Relaxed surfaces of Zr7Sc8N6 (R-3m)

Miller indices refer to the conventional cell with roughly a = 3.2 Å, c = 117.8 Å. A slab's termination, or an adsorbate's site, needn't be the most stable one. Unless it was free, the lattice is the bulk crystal's, which may come from another functional.

A (0001) slab (6 N, 8 Sc and 7 Zr atoms), relaxed in r2SCAN with the first 15 atoms held:
21
Lattice="3.2148 0 0 -1.6074 2.7841 0 0 0 51.3336" pbc="T T F"
Zr 0 1.856 12.596
Sc 1.607 0.928 15.43
N 0 1.856 16.56
Sc 0 0 17.953
N 1.607 0.928 19.205
Sc 0 1.856 20.459
N 0 0 21.851
Sc 1.607 0.928 22.979
Zr 0 0 25.802
Zr 1.607 0.928 28.324
Zr 0 0 30.939
Zr 1.607 0.928 33.461
Sc 0 0 36.284
N 1.607 0.928 37.412
Sc 0 1.856 38.804
Zr 0 0 7.546
Zr 1.607 0.928 10.006
N 0 0 40.042
Sc 1.607 0.928 41.307
N 0 1.856 42.694
Sc 0 0 43.827

A (0001) slab (6 N, 8 Sc and 7 Zr atoms), relaxed in r2SCAN with the first 15 atoms held:
21
Lattice="3.2148 0 0 -1.6074 2.7841 0 0 0 51.3446" pbc="T T F"
Zr 0 0 12.637
Zr 1.607 0.928 15.159
Sc 0 0 17.982
N 1.607 0.928 19.11
Sc 0 1.856 20.502
N 0 0 21.756
Sc 1.607 0.928 23.008
N 0 1.856 24.402
Sc 0 0 25.532
Zr 0 1.856 28.365
Zr 0 0 30.913
Zr 1.607 0.928 33.461
Sc 0 0 36.295
N 1.607 0.928 37.425
Sc 0 1.856 38.819
Zr 0 0 7.528
Zr 1.607 0.928 9.967
N 0 0 40.055
Sc 1.607 0.928 41.324
N 0 1.856 42.708
Sc 0 0 43.843

A (0 1 -1 26) slab (30 N, 40 Sc and 35 Zr atoms), relaxed in r2SCAN:
105
Lattice="3.2148 0 0 0 46.0032 0 0 0 25.5741" pbc="T T F"
Sc 0 15.057 7.636
Zr 0 18.397 7.566
Zr 0 39.768 7.715
Sc 0 36.451 7.777
N 1.607 13.699 7.874
Zr 1.607 45.716 7.943
N 1.607 35.094 8.026
N 1.607 10.519 8.106
Sc 0 12.009 8.056
Zr 1.607 21.056 8.055
N 1.607 7.331 8.236
Sc 0 8.982 8.243
Sc 0 33.406 8.207
Zr 1.607 42.445 8.225
Sc 0 5.953 8.322
N 1.607 31.915 8.255
N 1.607 28.726 8.386
Sc 0 30.38 8.393
Zr 0 2.324 8.482
Sc 0 27.35 8.474
Zr 0 23.75 8.593
Zr 1.607 17.082 9.831
Zr 1.607 38.452 9.989
Sc 1.607 13.736 10.072
N 0 12.245 10.225
Sc 1.607 35.136 10.224
Zr 0 44.316 10.185
Sc 1.607 10.605 10.343
N 0 9.041 10.39
Zr 0 19.735 10.414
N 0 33.645 10.374
N 0 5.828 10.477
Sc 1.607 7.489 10.502
N 0 30.439 10.539
Sc 1.607 32.005 10.492
Zr 0 41.114 10.531
Sc 1.607 4.362 10.612
N 0 27.229 10.627
Sc 1.607 28.888 10.652
Zr 1.607 0.988 10.758
Sc 1.607 25.759 10.756
Zr 1.607 22.393 10.873
Zr 0 15.602 12.27
Sc 0 12.252 12.438
Zr 0 37.029 12.436
Sc 0 9.126 12.645
N 1.607 10.788 12.608
Sc 0 33.652 12.588
N 1.607 7.559 12.712
Zr 1.607 42.861 12.655
N 1.607 4.329 12.818
Sc 0 5.991 12.781
Zr 1.607 18.258 12.787
Sc 0 30.526 12.793
N 1.607 32.187 12.756
Sc 0 27.39 12.929
N 1.607 28.957 12.862
Zr 1.607 39.658 12.919
Sc 0 2.864 12.986
N 1.607 25.728 12.966
Sc 0 24.264 13.136
Zr 0 45.491 13.138
Zr 0 20.914 13.304
Zr 1.607 14.123 14.701
Sc 1.607 10.758 14.818
Zr 1.607 35.528 14.816
Sc 1.607 7.628 14.922
N 0 9.288 14.947
N 0 6.077 15.035
Sc 1.607 32.154 14.963
Zr 0 41.405 15.043
Sc 1.607 4.512 15.082
Sc 1.607 29.027 15.072
N 0 30.688 15.097
N 0 2.871 15.2
Zr 0 16.781 15.16
Sc 1.607 25.912 15.231
N 0 27.475 15.184
N 0 24.271 15.349
Sc 1.607 1.38 15.35
Zr 0 38.204 15.389
Sc 1.607 22.78 15.502
Zr 1.607 44.067 15.585
Zr 1.607 19.435 15.743
Zr 0 12.766 16.981
Sc 0 9.166 17.1
Zr 0 34.192 17.092
Sc 0 6.136 17.181
N 1.607 7.79 17.188
N 1.607 4.601 17.319
Sc 0 27.534 17.331
N 1.607 29.185 17.338
Sc 0 30.563 17.252
Zr 1.607 40.074 17.349
Sc 0 3.11 17.367
N 1.607 1.422 17.549
Zr 1.607 15.461 17.519
Sc 0 24.508 17.518
N 1.607 25.998 17.469
Zr 1.607 36.803 17.631
N 1.607 22.817 17.7
Sc 0 0.066 17.797
Sc 0 21.46 17.938
Zr 0 42.751 17.859
Zr 0 18.12 18.008

A (0 1 -1 32) slab (30 N, 40 Sc and 35 Zr atoms), relaxed in r2SCAN with the first 42 atoms held:
105
Lattice="3.2148 0 0 0 49.1529 0 0 0 26.1274" pbc="T T F"
Zr 0 1.107 11.087
Zr 1.607 27.286 11.137
Zr 0 4.312 11.188
Zr 0 29.877 11.937
Zr 1.607 6.882 11.972
N 0 11.713 12.14
N 1.607 34.717 12.113
Sc 1.607 10.253 12.198
Sc 1.607 13.383 12.242
Sc 0 33.256 12.17
Sc 0 36.389 12.216
N 1.607 37.947 12.232
N 0 14.943 12.26
Sc 1.607 16.501 12.277
Sc 1.607 19.633 12.323
Sc 0 39.507 12.251
Sc 0 42.636 12.294
N 0 18.172 12.379
N 1.607 41.177 12.352
Zr 0 46.007 12.521
Zr 1.607 23.013 12.556
Zr 1.607 48.577 13.305
Zr 1.607 2.63 13.406
Zr 0 25.604 13.356
Zr 0 5.2 14.19
Zr 1.607 28.195 14.156
N 0 33.035 14.332
Sc 0 8.571 14.417
N 1.607 10.03 14.359
Sc 1.607 31.574 14.389
Sc 1.607 34.707 14.434
Sc 0 11.7 14.46
N 1.607 13.261 14.479
Sc 0 14.819 14.495
Sc 0 17.951 14.541
N 0 36.265 14.451
Sc 1.607 37.825 14.469
Sc 1.607 40.954 14.513
N 1.607 16.49 14.598
N 0 39.495 14.571
Zr 1.607 44.325 14.739
Zr 0 21.331 14.774
N 1.607 38.034 7.75
Sc 1.607 13.727 7.778
N 0 15.075 7.77
Zr 0 32.936 7.786
Sc 0 36.655 7.756
Sc 0 45.854 7.812
Sc 1.607 16.752 7.906
N 0 18.285 7.887
N 0 21.501 7.947
Sc 1.607 22.886 7.853
Sc 0 39.706 7.874
N 1.607 41.254 7.852
Sc 0 42.763 7.932
N 1.607 44.471 7.906
Sc 1.607 19.796 7.97
Zr 0 0.06 8.147
Zr 1.607 26.28 8.169
Zr 0 28.926 8.893
Zr 1.607 2.699 8.972
Zr 1.607 5.932 9.063
Zr 0 8.5 9.799
Zr 1.607 31.52 9.797
N 1.607 13.369 9.887
Sc 1.607 34.907 9.926
N 0 36.396 9.889
Sc 0 11.897 9.978
N 1.607 16.608 10.044
Sc 1.607 38.037 10.021
N 0 39.6 10.014
Sc 0 15.052 10.051
Sc 0 18.182 10.114
N 1.607 19.835 10.14
Sc 0 21.342 10.134
Sc 1.607 41.169 10.081
N 0 42.816 10.104
Sc 1.607 44.322 10.099
Zr 0 24.708 10.248
Zr 1.607 47.651 10.232
Zr 1.607 23.959 15.529
Zr 0 0.975 15.602
Zr 0 46.915 15.608
Zr 0 26.543 16.338
Zr 1.607 3.556 16.42
Sc 0 33.087 16.549
N 0 8.365 16.587
Sc 1.607 10.083 16.578
Sc 1.607 13.154 16.635
Sc 0 29.979 16.611
N 1.607 31.372 16.555
N 1.607 34.592 16.629
Sc 0 36.159 16.609
Sc 1.607 6.97 16.666
N 0 11.589 16.657
N 0 14.813 16.749
Sc 1.607 16.201 16.749
N 1.607 37.81 16.72
Sc 0 39.203 16.723
Zr 1.607 19.847 16.933
Zr 0 42.769 16.864
Zr 0 22.399 17.638
Zr 1.607 45.289 17.684
Zr 1.607 48.592 17.81
Zr 0 1.963 18.526

A (0 1 -1 11) slab (24 N, 32 Sc and 28 Zr atoms), relaxed in r2SCAN with the first 36 atoms held:
84
Lattice="3.2148 0 0 1.6074 40.476 0 0 0 27.336" pbc="T T F"
Zr 1.607 16.983 11.542
N 1.607 31.834 11.577
Zr 3.215 14.309 11.804
Sc 1.607 25.154 11.754
N 3.215 7.457 11.936
Zr 3.215 0.593 12.066
Sc 3.215 30.251 12.123
Zr 3.215 38.369 12.321
Sc 1.607 6.011 12.519
Zr 1.607 35.67 12.576
N 1.607 28.806 12.706
Zr 1.607 21.954 12.838
Sc 3.215 11.109 12.888
N 3.215 4.429 13.065
Zr 3.215 19.28 13.1
Sc 3.215 27.358 13.287
N 1.607 9.783 13.502
Sc 1.607 3.101 13.678
Sc 1.607 32.459 13.658
N 1.607 25.777 13.834
Sc 3.215 8.202 14.049
Zr 3.215 16.281 14.236
N 3.215 31.132 14.271
Sc 3.215 24.452 14.448
Zr 1.607 13.606 14.498
N 1.607 6.754 14.63
Sc 1.607 29.549 14.817
Zr 3.215 40.367 14.76
Zr 1.607 37.667 15.015
Sc 3.215 5.309 15.213
Zr 3.215 34.968 15.27
N 3.215 28.104 15.4
Zr 3.215 21.252 15.532
Sc 1.607 10.407 15.582
N 1.607 3.727 15.759
Zr 1.607 18.578 15.794
Sc 3.215 12.283 7.475
N 1.607 11.081 8.082
Sc 1.607 33.625 8.268
Sc 3.215 9.549 8.803
N 3.215 32.404 8.848
Zr 3.215 17.471 8.854
Zr 1.607 14.865 9.176
N 1.607 8.145 9.313
Zr 1.607 0.908 9.605
Sc 1.607 30.886 9.568
Zr 1.607 38.86 9.606
Sc 3.215 6.725 9.911
Zr 3.215 36.188 10.017
N 3.215 29.474 10.082
Sc 1.607 11.857 10.196
Zr 3.215 22.355 10.332
N 1.607 5.174 10.44
Zr 1.607 19.811 10.376
Sc 1.607 28.026 10.688
N 3.215 10.459 10.786
Sc 3.215 3.858 10.888
Sc 3.215 33.208 10.967
N 3.215 26.493 11.242
Sc 1.607 8.926 11.393
Sc 1.607 26.635 15.943
N 3.215 9.068 16.094
Sc 3.215 2.353 16.369
Sc 3.215 31.702 16.448
N 3.215 25.102 16.55
Sc 1.607 7.535 16.648
N 1.607 30.386 16.896
Zr 3.215 13.205 17.004
Zr 1.607 15.75 16.96
Sc 1.607 23.704 17.14
N 3.215 6.087 17.254
Zr 1.607 39.848 17.319
Sc 3.215 28.836 17.425
Zr 1.607 34.652 17.731
Zr 3.215 37.177 17.73
Sc 1.607 4.675 17.767
N 1.607 27.416 18.023
Zr 1.607 20.695 18.16
N 3.215 3.157 18.488
Zr 3.215 18.09 18.482
Sc 3.215 26.012 18.533
Sc 1.607 1.935 19.068
N 1.607 24.48 19.254
Sc 3.215 23.278 19.861
